Relaxed structures: amorphous Si42Al31B16Mg11 oxide

A learned potential made each cell by melting and quenching, and DFT then relaxed it at 0 K.

A cell of the glass, with its volume free (Al12B6Mg4O63Si16), relaxed in r2SCAN+rVV10:
101
Lattice="10.4561 0 0 0 10.4561 0 0 0 10.4561" pbc="T T T"
O 10.125 3.46 0.09
Si 10.355 0.092 0.161
O 5.5 3.709 0.244
Al 4.333 4.971 0.545
O 9.2 1.204 0.636
O 1.247 0.661 0.735
O 1.273 6.115 0.664
O 7.676 7.466 0.811
O 9.927 9.087 0.796
O 5 6.543 1.025
Si 8.333 8.908 1.016
Al 2.885 0.324 1.301
O 3.945 1.628 1.345
O 3.651 9.082 1.284
O 6.742 1.577 1.466
Si 10.198 2.844 1.587
Si 6.51 6.709 1.609
Al 5.303 2.544 1.686
O 7.037 5.241 1.973
Si 0.728 5.474 2.035
O 3.833 4.335 2.084
O 0.91 3.861 2.212
O 8.751 3.284 2.318
O 9.595 5.78 2.271
O 8.037 9.438 2.556
Mg 8.227 1.195 2.703
Mg 4.095 7.644 2.662
O 10.422 1.567 2.791
Si 8.386 4.804 2.779
O 6.202 7.684 2.9
O 2.382 0.398 3.134
O 1.523 6.238 3.236
O 5.489 3.219 3.567
Si 4.247 4.386 3.633
Si 7.113 8.775 3.8
Si 1.13 1.177 3.87
O 3.061 8.619 3.878
O 4.427 5.937 4.09
B 3.081 9.912 4.137
O 8.057 4.951 4.321
O 6.106 9.855 4.33
O 7.856 1.814 4.535
O 0.042 8.09 4.509
O 3.222 3.733 4.684
Si 0.992 6.77 4.688
O 1.276 2.451 4.89
O 8.777 10.172 4.889
O 0.798 0.045 4.96
Al 6.386 2.593 5.046
O 7.771 7.819 5.003
O 3.647 0.125 5.134
B 2.072 3.479 5.334
O 10.359 5.698 5.326
B 8.644 1.045 5.41
Si 10.148 9.412 5.359
Al 8.463 6.129 5.534
Al 3.902 6.678 5.685
O 2.177 6.831 5.744
Al 5.146 9.971 5.847
O 4.931 8.05 6.045
O 5.784 1.358 6.175
O 6.396 3.748 6.278
O 9.33 1.446 6.449
O 6.789 6.146 6.437
O 1.7 4.048 6.525
Al 6.66 7.896 6.598
O 4.303 5.354 6.887
O 10.09 9.125 6.956
Mg 0.407 2.392 7.11
Si 5.882 4.984 7.109
Al 0.234 5.281 7.117
O 6.516 9.568 7.065
O 9.154 6.394 7.206
O 4.215 0.395 7.647
O 1.7 9.987 7.61
Si 5.499 1.421 7.781
O 9.862 3.881 7.816
B 0.375 9.801 7.879
Mg 3.175 3.89 8.02
O 2.177 2.047 8.197
Si 2.744 0.552 8.324
O 7.578 7.751 8.315
O 1.162 6.012 8.389
B 8.444 6.641 8.405
O 5.068 2.828 8.474
O 6.153 4.899 8.715
Al 6.712 9.338 8.845
O 6.522 0.784 8.876
O 10.255 10.358 8.999
Al 9.02 4.074 9.335
B 6.134 3.64 9.386
O 8.629 5.792 9.426
O 7.491 3.042 9.541
O 5.23 8.694 9.501
O 2.772 7.672 9.649
O 3.174 5.041 9.703
Si 2.024 6.237 9.681
O 3.101 10.315 9.772
Si 3.793 8.829 10.128
Al 7.478 1.329 10.34
O 7.625 9.848 10.355

A cell of the glass, with its volume free (Al12B6Mg4O63Si16), relaxed in r2SCAN+rVV10:
101
Lattice="10.8862 0 0 0 10.8862 0 0 0 10.8862" pbc="T T T"
B 5.274 5.498 0.201
Mg 10.12 7.194 0.281
Al 7.179 10.727 0.345
O 9.877 3.11 0.454
Si 0.383 3.992 0.561
O 2.477 6.708 0.602
O 0.165 5.562 0.737
Si 5.76 2.275 0.837
O 8.298 7.411 0.794
O 6.079 9.103 0.948
Al 4.566 10.06 0.972
O 5.749 0.652 1.125
O 4.275 2.915 1.054
Mg 10.214 10.237 1.259
O 5.352 6.199 1.358
O 7.16 2.756 1.452
O 8.286 9.974 1.501
Si 7.485 8.484 1.596
O 0.06 8.456 1.688
O 1.487 3.768 1.758
Al 1.682 5.78 1.884
Al 8.814 2.91 2.032
O 3.293 10.009 2.175
Al 3.153 3.435 2.285
O 9.606 1.504 2.719
O 9.395 4.425 2.674
O 3.298 5.172 2.655
O 0.711 0.033 2.762
Si 4.835 5.766 2.844
O 5.599 4.355 3.199
O 0.884 6.435 3.238
Si 0.315 7.916 3.215
O 7.238 8.12 3.172
Si 2.124 10.137 3.243
O 3.366 2.282 3.497
B 8.605 4.637 3.742
Si 10.67 1.037 3.833
O 4.982 6.956 3.856
O 5.894 10.18 3.938
B 5.952 0.531 3.988
O 6.007 1.792 4.01
O 1.552 8.793 3.978
O 7.898 3.434 4.101
O 9.941 8.208 4.15
Si 6.293 3.425 4.33
Al 8.43 7.458 4.345
O 0.914 2.106 4.358
O 8.325 5.758 4.387
Al 5.818 8.369 4.491
O 2.546 0.051 4.606
Si 2.474 1.699 4.667
O 10.046 0.323 5.135
O 7.257 7.991 5.61
O 5.71 3.755 5.732
O 4.56 8.806 5.653
O 3.131 2.075 6.083
Mg 1.667 9.234 6.177
O 3.661 5.614 6.726
Al 10.262 0.311 6.892
Al 5.262 4.949 6.884
O 9.248 6.962 6.871
O 0.957 1.039 7.048
Si 7.658 7.178 7.026
O 1.514 7.311 7.013
O 6.631 5.98 7.192
Si 4.433 9.111 7.2
Si 2.185 1.983 7.393
O 0.003 9.569 7.413
O 3.112 10.054 7.428
O 1.817 3.545 7.658
Si 2.913 6.666 7.656
Al 10.755 6.839 7.758
O 5.743 9.808 7.859
O 8.95 0.463 8.056
O 4.043 7.785 8.053
O 7.486 8.218 8.274
O 5.168 3.974 8.352
O 10.774 5.23 8.351
B 6.825 9.353 8.533
Si 0.571 3.851 8.639
O 10.444 2.619 8.706
O 2.965 1.555 8.776
O 7.912 3.542 8.987
O 2.41 6.18 9.134
Si 0.105 9.367 9.055
Al 2.926 10.666 9.121
O 10.724 7.779 9.299
B 8.726 0.003 9.35
Si 6.409 3.791 9.368
O 7.364 10.152 9.542
Mg 3.696 3.248 9.642
Al 9.082 2.536 9.736
O 1.429 9.996 9.666
O 9.82 10.103 9.961
O 5.781 2.435 10.099
O 1.341 3.735 10.133
O 4.103 10.286 10.263
O 8.416 1.04 10.422
B 2.937 6.124 10.39
O 6.375 4.982 10.502
O 4.039 5.213 10.475

A cell of the glass, with its volume free (Al12B6Mg4O63Si16), relaxed in r2SCAN+rVV10:
101
Lattice="10.8889 0 0 0 10.8889 0 0 0 10.8889" pbc="T T T"
O 8.188 0.978 0.001
B 0.829 6.178 0.015
O 8.23 3.434 0.124
O 5.469 1.033 0.217
Al 6.77 10.805 0.238
O 3.987 2.916 0.296
Al 0.49 3.33 0.438
O 9.687 8.049 0.392
O 4.702 8.647 0.363
B 3.483 9.231 0.443
Si 7.474 4.821 0.612
O 5.918 4.569 0.773
Si 8.487 2.135 1.077
O 1.592 6.281 1.1
O 10.157 2.149 1.284
Si 4.64 3.827 1.478
O 6.786 7.301 1.514
B 10.046 8.212 1.722
O 2.916 9.461 1.697
O 1.339 3.79 1.847
O 6.862 10.164 1.823
O 3.666 5.042 1.912
O 8.318 5.26 1.912
O 0.321 8.846 2.031
Mg 5.598 8.682 2.136
Si 2.087 5.157 2.194
O 1.076 0.448 2.434
O 7.693 2.156 2.465
Si 1.545 9.766 2.507
Si 7.875 6.719 2.555
Si 10.576 1.23 2.704
O 9.232 7.666 2.669
O 5.034 2.99 2.754
O 9.398 0.169 2.878
Al 7.718 10.759 3.217
O 1.748 5.746 3.649
O 10.577 2.427 3.745
Al 6.356 2.451 3.661
O 4.762 9.061 3.847
O 7.288 6.426 4.007
O 1.981 9.407 4.037
O 6.264 0.722 4.058
O 7.191 9.429 4.295
O 9.421 4.8 4.727
Si 3.394 9.345 4.786
Si 5.662 10.23 4.763
Si 10.301 3.483 4.953
O 6.598 3.362 5.115
Si 1.687 5.32 5.218
Al 8.333 6.023 5.322
O 4.075 10.74 5.292
O 0.875 3.947 5.426
O 8.506 0.16 5.748
O 3.193 4.975 5.703
O 3.457 8.197 5.922
Al 7.897 9.412 5.988
O 9.626 2.526 6.067
O 1.095 6.524 6.128
O 8.417 7.676 6.067
O 0.161 0.071 6.364
O 6.086 9.842 6.361
Si 9.697 0.957 6.46
Si 6.034 3.172 6.605
O 5.306 1.777 6.815
O 8.009 5.469 7.043
Al 2.235 7.465 7.004
O 5.203 4.437 7.191
Si 3.633 4.85 7.274
Mg 4.883 8.006 7.432
Al 5.387 0.245 7.56
O 7.374 3.182 7.642
B 8.239 4.269 7.688
O 3.472 6.424 7.82
Al 8.002 7.353 7.782
O 1.854 8.894 7.926
O 8.136 9.255 7.859
O 9.669 0.998 8.134
O 2.772 3.75 8.059
Al 0.23 10.778 8.123
O 4.28 9.886 8.169
O 1.9 0.497 8.447
O 6.382 7.373 8.43
O 6.887 0.313 8.559
O 9.265 4.118 8.561
Si 2.757 9.985 8.719
B 7.453 9.945 8.811
Al 2.445 2.274 8.938
O 9.484 7.112 8.854
Mg 8.198 1.877 9.01
O 4.024 1.529 9.3
O 10.595 9.608 9.294
Al 9.427 5.472 9.617
Si 10.406 8.149 9.817
O 1.132 2.535 10.009
O 0.834 7.18 9.974
O 7.217 9.442 10.062
O 7.814 5.811 10.275
O 2.723 9.687 10.294
Mg 6.399 7.61 10.42
B 4.525 1.796 10.54
O 10.817 5.076 10.702

A cell of the glass, with its volume free (Al12B6Mg5O64Si16), relaxed in r2SCAN+rVV10:
103
Lattice="10.9466 0 0 0 10.9466 0 0 0 10.9466" pbc="T T T"
Si 0.749 7.936 0.142
Mg 1.903 2.181 0.247
O 0.06 3.275 0.251
O 1.364 0.414 0.386
O 3.621 3.266 0.629
Al 9.305 3.582 0.866
Al 5.203 6.113 0.917
O 0.704 6.534 0.936
O 7.344 10.403 0.858
Si 0.066 10.704 0.91
O 6.638 7.263 1.144
O 8.888 5.302 1.233
O 0.368 9.089 1.288
O 8.543 1.94 1.447
O 6.307 4.927 1.646
Si 7.55 5.979 1.772
Al 7.321 0.865 1.944
Mg 6.306 9.026 1.913
O 3.781 5.96 1.982
O 3.67 0.958 2.187
Mg 2.887 4.156 2.174
B 0.492 6.15 2.219
O 10.437 0.371 2.314
O 4.443 9.64 2.324
B 4.628 0.077 2.371
O 1.671 2.562 2.586
O 9.884 3.265 2.682
O 1.054 4.998 2.653
O 5.882 0.512 2.776
Si 9.559 1.625 2.94
O 10.781 6.994 3.095
O 7.923 6.734 3.228
Al 2.303 1.076 3.252
Mg 0.56 8.858 3.377
Al 0.484 3.508 3.504
Si 3.689 6.578 3.486
O 1.834 10.337 3.524
O 8.213 0.829 3.577
O 2.589 7.775 3.579
Al 3.32 9.38 3.747
O 6.921 9.2 3.807
O 5.1 7.173 3.905
Al 9.449 6.9 4.204
O 3.322 5.205 4.334
O 10.585 1.848 4.36
Al 6.695 7.561 4.37
Al 7.001 10.802 4.584
O 2.993 1.671 4.804
O 9.781 8.528 4.858
O 1.215 3.898 5.077
O 4.09 10.011 5.13
O 9.306 5.502 5.209
O 6.011 0.931 5.58
Si 2.278 5.007 5.58
Al 4.283 0.686 5.66
B 8.024 5.54 5.698
O 7.356 6.743 5.736
Si 10.413 1.413 5.947
O 10.408 10.752 5.968
O 7.43 4.353 6.116
O 1.957 6.496 6.06
Si 9.378 9.519 6.114
O 7.892 10.188 6.073
Al 2.24 2.408 6.253
O 8.948 2.005 6.404
O 0.687 1.931 6.81
O 2.83 4.067 6.832
O 3.517 1.455 7.149
Si 8.26 3.338 7.056
B 1.245 7.051 7.119
Mg 6.857 0.502 7.37
O 0.106 6.376 7.457
O 1.521 8.345 7.492
O 9.577 8.821 7.546
O 9.445 4.196 7.718
B 2.618 9.009 8.026
O 7.171 2.628 8.075
O 2.568 10.348 8.272
O 5.273 10.923 8.275
Si 10.025 5.541 8.383
O 3.722 8.299 8.444
Si 3.791 0.475 8.476
Al 2.916 4.374 8.618
O 8.829 6.588 8.748
O 2.534 6.03 8.816
Si 9.285 8.13 8.967
O 4.452 3.78 9.123
O 7.8 0.705 9.462
O 1.651 3.482 9.501
Si 3.319 7.213 9.585
Si 7.389 2.319 9.69
O 10.798 5.078 9.698
O 8.114 9.006 9.687
O 3.6 1.378 9.842
O 10.603 8.091 9.915
B 0.498 3.951 10.096
Si 4.472 2.717 10.321
O 8.442 3.327 10.265
O 4.565 6.645 10.385
Si 8.259 10.423 10.441
O 2.25 8.052 10.531
O 6.024 2.251 10.594
O 9.793 10.687 10.79

A cell of the glass, with its volume free (Al11B7Mg4O63Si16), relaxed in r2SCAN+rVV10:
101
Lattice="10.8568 0 0 0 10.8568 0 0 0 10.8568" pbc="T T T"
O 9.903 2.931 0.326
O 0.492 6.35 0.253
O 5.864 1.339 0.5
Si 9.711 6.64 0.535
Mg 8.515 1.315 0.558
Si 5.06 2.735 0.838
O 1.264 4.099 0.799
B 1.408 5.534 0.786
O 5.752 6.535 0.832
Al 4.006 6.914 0.904
O 3.521 2.503 1.068
O 9.537 8.108 1.107
O 3.582 8.669 1.14
Al 9.717 9.805 1.165
O 2.537 5.924 1.449
O 9.263 5.473 1.516
Al 9.557 3.834 1.842
O 0.484 10.157 1.757
O 8.384 10.653 1.947
Al 2.277 3.148 1.98
O 8.267 2.68 2.112
O 5.764 3.344 2.155
B 5.814 6.411 2.19
O 3 0.084 2.3
Si 3.977 9.647 2.379
O 5.523 9.925 2.403
O 1.12 1.865 2.471
Si 1.426 0.219 2.608
O 4.558 6.608 2.752
O 6.908 6.2 2.978
Al 6.999 10.584 3.007
Si 6.967 2.75 3.105
O 10.667 3.947 3.314
O 2.886 3.857 3.517
Mg 3.006 5.849 3.507
O 6.658 1.29 3.654
O 3.395 8.874 3.691
Al 0.331 2.297 4.059
O 1.001 0.125 4.176
O 7.268 3.871 4.218
O 9.974 8.733 4.241
B 8.731 8.967 4.238
O 7.53 9.331 4.226
Si 7.385 5.489 4.346
O 8.917 5.918 4.599
B 2.84 3.072 4.712
Al 10.434 5.122 4.678
O 1.081 6.107 4.856
B 3.855 8.405 4.858
O 9.743 2.174 4.967
O 1.652 2.649 5.136
O 3.343 7.127 5.196
Al 0.252 9.753 5.154
O 4 2.77 5.375
O 6.413 5.85 5.599
O 4.592 9.124 5.714
Si 1.853 7.094 5.886
O 1.277 8.6 6.032
O 10.147 10.63 6.235
O 10.487 4.355 6.314
Si 9.828 2.843 6.424
O 6.116 1.735 6.491
Si 4.522 1.964 6.686
O 3.895 0.477 6.936
O 8.346 3.01 7.035
Si 6.402 6.035 7.203
Si 4.481 9.833 7.172
B 10.623 0.475 7.288
O 10.608 1.845 7.433
O 2.113 6.565 7.437
Si 7.344 1.869 7.53
O 7.86 6.625 7.573
O 5.136 6.927 7.585
O 5.949 9.766 7.824
O 8.04 0.445 7.852
Mg 0.316 5.455 7.904
O 4.313 2.876 8.029
O 10.421 7.322 8.011
O 6.192 4.69 8.075
O 3.399 8.98 8.09
Mg 0.971 8.784 8.209
Al 3.633 7.184 8.292
O 0.401 10.634 8.259
Si 8.891 7.348 8.575
Si 7.318 10.073 8.639
O 8.353 8.865 8.746
Si 5.563 3.483 8.901
O 6.729 2.34 8.962
O 0.482 4.132 9.17
Al 0.6 0.12 9.989
O 8.938 6.526 9.964
O 3.523 7.304 10.015
O 1.621 9.521 10.046
O 6.901 10.565 10.135
O 1.203 1.729 10.303
Al 3.302 9.172 10.252
O 4.495 10.478 10.279
Si 0.451 3.136 10.371
O 5.182 3.774 10.43
O 9.814 0.003 10.613
B 5.666 0.186 10.586

A cell of the glass, with its volume free (Al12B6Mg4O63Si16), relaxed in r2SCAN+rVV10:
101
Lattice="10.6964 0 0 0 10.6964 0 0 0 10.6964" pbc="T T T"
O 10.054 3.876 0.236
O 8.234 5.423 0.641
O 8.507 10.056 0.724
B 9.493 4.929 0.858
O 1.804 4.672 1.009
Si 7.448 6.821 0.999
O 4.184 10.061 1.022
Al 4.396 5.859 1.134
Si 4.612 2.768 1.223
O 5.902 6.741 1.213
O 6.033 1.905 1.464
O 4.892 4.262 1.531
O 10.296 5.642 1.814
B 9.126 10.417 1.878
O 3.314 2.165 1.972
Mg 10.381 7.681 1.954
O 8.268 7.579 2.179
Si 0.961 4.813 2.369
O 3.286 6.326 2.385
O 8.724 0.925 2.454
O 10.03 9.644 2.566
Si 4.698 9.914 2.582
O 6.274 10.148 2.601
Al 6.951 1.029 2.684
O 1.614 8.345 2.854
O 0.929 3.328 3.054
O 1.31 0.685 3.215
O 4.335 8.492 3.205
Si 2.769 1.423 3.321
Si 3.023 7.577 3.299
Mg 10.149 2.108 3.392
O 3.9 0.28 3.527
Al 0.798 9.755 3.608
O 9.057 3.593 3.875
O 1.17 5.524 3.878
Al 8.432 7.949 3.861
O 10.031 7.419 4.103
O 7.071 5.149 4.287
O 7.012 1.372 4.433
O 2.711 2.393 4.631
Al 1.564 3.922 4.739
O 6.933 7.415 4.735
B 6.303 6.136 4.813
O 8.026 9.461 4.782
O 2.697 7.238 4.878
Si 8.211 4.234 5.02
Al 0.822 7.142 4.985
O 9.848 1.124 5.165
Al 8.278 0.425 5.31
B 6.454 2.348 5.324
O 0.84 9.188 5.299
O 5.134 6.034 5.371
O 5.17 2.443 5.49
O 2.927 4.513 5.807
Si 6.866 8.72 5.835
O 7.402 3.112 5.943
O 0.466 3.252 5.904
Al 3.554 6.15 6.023
Al 3.65 2.914 6.101
O 5.533 9.467 6.083
O 8.838 5.123 6.259
Si 0.046 1.808 6.4
O 1.267 0.786 6.605
O 0.865 6.458 6.595
Si 1.393 9.846 6.761
O 7.862 0.281 6.941
O 2.879 9.455 7.022
O 7.667 8.228 7.102
O 3.665 6.625 7.66
Mg 4.58 9.847 7.727
O 9.899 1.874 7.789
O 3.584 2.429 7.756
Si 8.515 5.168 7.851
O 0.377 9.407 7.955
Si 0.621 6.16 8.133
O 7.252 5.975 8.377
O 9.654 6.38 8.419
B 8.884 2.408 8.501
Si 7.706 10.689 8.479
O 8.599 3.725 8.557
Al 8.037 7.549 8.621
O 0.989 4.763 8.771
O 6.167 10.559 8.955
Si 3.281 7.075 9.115
O 1.531 7.261 9.09
O 8.638 9.473 9.097
O 8.058 1.502 9.217
Si 3.254 1.997 9.25
O 3.515 0.366 9.328
O 3.902 8.582 9.456
Al 0.684 8.841 9.551
O 1.882 2.439 9.907
Mg 6.243 1.389 10.201
O 4.528 2.462 10.27
Al 1.046 3.914 10.304
O 3.687 6.091 10.267
O 7.777 7.85 10.402
Si 3.32 9.824 10.38
B 8.805 9.002 10.505
O 10.098 8.385 10.676
O 1.778 9.584 10.66
